Relaxed structures: In0.5Ga0.5As0.9375Sb0.0625/GaAs0.0625Sb0.9375 on InP(001)

Each layer is strained to the substrate's lattice, and an alloy is one quasirandom cell.

A superlattice of the two layers (As25Ga34In14Sb23), relaxed in r2SCAN:
96
Lattice="8.3226 0 0 0 8.3226 0 0 0 36.4858" pbc="T T T"
In 0.048 4.185 0.723
Ga 4.105 4.185 0.687
In 0.028 8.296 0.781
In 4.14 8.3 0.793
As 6.127 4.169 2.097
As 2.193 4.252 2.241
As 6.251 8.321 2.3
As 2.079 8.218 2.39
In 2.102 2.117 3.779
In 6.209 2.145 3.761
Ga 2.124 6.191 3.771
In 6.206 6.183 3.775
As 0.109 6.124 5.185
As 8.314 2.192 5.307
As 4.056 6.232 5.295
As 4.159 2.08 5.368
Ga 0.04 4.198 6.7
Ga 4.128 4.165 6.673
In 0.033 8.283 6.702
Ga 4.123 8.31 6.681
As 6.224 4.241 7.985
As 2.106 4.149 8.097
As 6.115 8.234 8.092
As 2.205 0.02 8.204
Ga 6.105 6.198 9.445
In 6.212 2.114 9.549
Ga 2.201 6.206 9.471
Ga 2.13 2.126 9.558
Sb 8.307 6.242 10.835
As 0.115 2.09 10.952
As 4.16 6.127 10.954
As 4.062 2.197 11.074
Ga 4.13 4.199 12.511
In 4.127 8.288 12.463
In 0.053 0.048 12.558
In 0.025 4.124 12.574
As 6.225 0.023 14.002
As 6.125 4.149 13.967
As 2.191 4.269 14.049
As 2.118 8.222 14.131
In 2.128 2.104 15.535
In 6.229 6.25 15.539
In 6.195 2.082 15.578
Ga 2.109 6.225 15.552
As 0.11 6.244 17.001
As 4.063 6.26 17.047
As 0.022 2.079 17.079
As 4.139 2.068 17.174
Ga 0.031 4.18 18.376
Ga 4.138 4.194 18.419
Ga 0.105 8.308 18.429
Ga 4.059 8.296 18.489
Sb 6.256 4.189 19.931
As 2.067 8.317 19.948
Sb 6.257 8.295 19.928
Sb 2.072 4.166 19.981
Ga 2.077 1.976 21.424
Ga 2.073 6.346 21.432
Ga 6.248 2.078 21.465
Ga 6.252 6.244 21.52
Sb 0.009 2.062 23.026
Sb 4.153 2.061 23.018
Sb 4.142 6.26 23.035
Sb 0.022 6.259 23.051
Ga 4.165 0.003 24.613
Ga 8.319 0.005 24.619
Ga 0.014 4.154 24.594
Ga 4.147 4.157 24.587
Sb 2.081 0.002 26.173
Sb 6.241 0.001 26.175
Sb 2.08 4.158 26.175
Sb 6.242 4.16 26.173
Ga 2.078 2.079 27.737
Ga 2.077 6.243 27.737
Ga 6.243 2.066 27.753
Ga 6.245 6.257 27.754
Sb 0.012 2.052 29.319
Sb 4.148 2.06 29.306
Sb 0.01 6.269 29.327
Sb 4.149 6.262 29.31
Ga 4.165 4.158 30.832
Ga 8.317 4.156 30.84
Ga 4.072 0.004 30.92
Ga 0.082 0.004 30.961
As 2.099 0.004 32.401
Sb 6.215 0.012 32.435
Sb 6.236 4.146 32.406
Sb 2.085 4.158 32.38
Ga 2.1 1.995 33.871
Ga 2.102 6.328 33.856
Ga 6.214 2.089 34.017
Ga 6.216 6.23 33.961
Sb 0.026 6.267 35.415
Sb 0.044 2.053 35.465
Sb 4.13 6.197 35.506
Sb 4.106 2.128 35.554
